Relaxed surfaces of Nb11N10Pt2 (P3m1)

Miller indices refer to the conventional cell with roughly a = 3.0 Å, c = 35.8 Å. A slab's termination, or an adsorbate's site, needn't be the most stable one. Unless it was free, the lattice is the bulk crystal's, which may come from another functional.

A (0001) slab (10 N, 11 Nb and 2 Pt atoms), relaxed in r2SCAN with the first 18 atoms held:
23
Lattice="2.9528 0 0 -1.4764 2.5572 0 0 0 48.4698" pbc="T T F"
Nb 0 0 11.442
N 0 1.705 12.889
Nb 0 0 14.319
N 0 1.705 15.761
Nb 0 0 17.197
N 0 1.705 18.636
Nb 0 0 20.073
N 0 1.705 21.512
Nb 0 0 22.95
N 0 1.705 24.388
Nb 0 0 25.826
N 0 1.705 27.264
Nb 0 0 28.703
N 0 1.705 30.139
Nb 0 0 31.582
N 0 1.705 32.999
Nb 0 0 34.454
Pt 0 1.705 36.694
N 0 1.705 7.458
Nb 0 0 8.492
N 0 1.705 10.059
Nb 0 0 38.964
Pt 0 1.705 41.052

A (0001) slab with F added as an adsorbate (1 F, 30 N, 33 Nb and 6 Pt atoms), relaxed in r2SCAN with the first 60 atoms held:
70
Lattice="0 5.1144 0 -4.4292 2.5572 0 0 0 48.4698" pbc="T T F"
Pt -2.953 1.705 6.168
Pt 0 1.705 6.168
Pt -1.476 4.262 6.168
Nb 0 0 8.256
Nb -1.476 2.557 8.256
Nb -2.953 5.114 8.256
Pt -2.953 1.705 10.526
Pt 0 1.705 10.526
Pt -1.476 4.262 10.526
Nb 0 0 12.766
Nb -1.476 2.557 12.766
Nb -2.953 5.114 12.766
N -2.953 1.705 14.221
N 0 1.705 14.221
N -1.476 4.262 14.221
Nb 0 0 15.638
Nb -1.476 2.557 15.638
Nb -2.953 5.114 15.638
N -2.953 1.705 17.081
N 0 1.705 17.081
N -1.476 4.262 17.081
Nb 0 0 18.517
Nb -1.476 2.557 18.517
Nb -2.953 5.114 18.517
N -2.953 1.705 19.956
N 0 1.705 19.956
N -1.476 4.262 19.956
Nb 0 0 21.393
Nb -1.476 2.557 21.393
Nb -2.953 5.114 21.393
N -2.953 1.705 22.831
N 0 1.705 22.831
N -1.476 4.262 22.831
Nb 0 0 24.27
Nb -1.476 2.557 24.27
Nb -2.953 5.114 24.27
N -2.953 1.705 25.708
N 0 1.705 25.708
N -1.476 4.262 25.708
Nb 0 0 27.147
Nb -1.476 2.557 27.147
Nb -2.953 5.114 27.147
N -2.953 1.705 28.584
N 0 1.705 28.584
N -1.476 4.262 28.584
Nb 0 0 30.023
Nb -1.476 2.557 30.023
Nb -2.953 5.114 30.023
N -2.953 1.705 31.459
N 0 1.705 31.459
N -1.476 4.262 31.459
Nb 0 0 32.9
Nb -1.476 2.557 32.9
Nb -2.953 5.114 32.9
N -2.953 1.705 34.33
N 0 1.705 34.33
N -1.476 4.262 34.33
Nb 0 0 35.778
Nb -1.476 2.557 35.778
Nb -2.953 5.114 35.778
N -2.858 1.65 37.1
N 0 1.814 37.1
N -1.571 4.207 37.1
Nb -1.476 2.557 38.593
Nb -2.953 5.114 38.593
N -2.883 1.664 39.768
N 0 1.785 39.768
N -1.546 4.222 39.768
Nb 0 0 40.453
F 0 0 42.324

A (0001) slab (30 N, 33 Nb and 6 Pt atoms), relaxed in r2SCAN with the first 60 atoms held:
69
Lattice="0 5.1144 0 -4.4292 2.5572 0 0 0 48.4698" pbc="T T F"
Pt -2.953 1.705 6.168
Pt 0 1.705 6.168
Pt -1.476 4.262 6.168
Nb 0 0 8.256
Nb -1.476 2.557 8.256
Nb -2.953 5.114 8.256
Pt -2.953 1.705 10.526
Pt 0 1.705 10.526
Pt -1.476 4.262 10.526
Nb 0 0 12.766
Nb -1.476 2.557 12.766
Nb -2.953 5.114 12.766
N -2.953 1.705 14.221
N 0 1.705 14.221
N -1.476 4.262 14.221
Nb 0 0 15.638
Nb -1.476 2.557 15.638
Nb -2.953 5.114 15.638
N -2.953 1.705 17.081
N 0 1.705 17.081
N -1.476 4.262 17.081
Nb 0 0 18.517
Nb -1.476 2.557 18.517
Nb -2.953 5.114 18.517
N -2.953 1.705 19.956
N 0 1.705 19.956
N -1.476 4.262 19.956
Nb 0 0 21.393
Nb -1.476 2.557 21.393
Nb -2.953 5.114 21.393
N -2.953 1.705 22.831
N 0 1.705 22.831
N -1.476 4.262 22.831
Nb 0 0 24.27
Nb -1.476 2.557 24.27
Nb -2.953 5.114 24.27
N -2.953 1.705 25.708
N 0 1.705 25.708
N -1.476 4.262 25.708
Nb 0 0 27.147
Nb -1.476 2.557 27.147
Nb -2.953 5.114 27.147
N -2.953 1.705 28.584
N 0 1.705 28.584
N -1.476 4.262 28.584
Nb 0 0 30.023
Nb -1.476 2.557 30.023
Nb -2.953 5.114 30.023
N -2.953 1.705 31.459
N 0 1.705 31.459
N -1.476 4.262 31.459
Nb 0 0 32.9
Nb -1.476 2.557 32.9
Nb -2.953 5.114 32.9
N -2.953 1.705 34.33
N 0 1.705 34.33
N -1.476 4.262 34.33
Nb 0 0 35.778
Nb -1.476 2.557 35.778
Nb -2.953 5.114 35.778
N -2.861 1.652 37.099
N 0 1.811 37.099
N -1.568 4.209 37.099
Nb -1.476 2.557 38.579
Nb -2.953 5.114 38.579
N -2.874 1.659 39.792
N 0 1.796 39.792
N -1.555 4.217 39.792
Nb 0 0 40.356
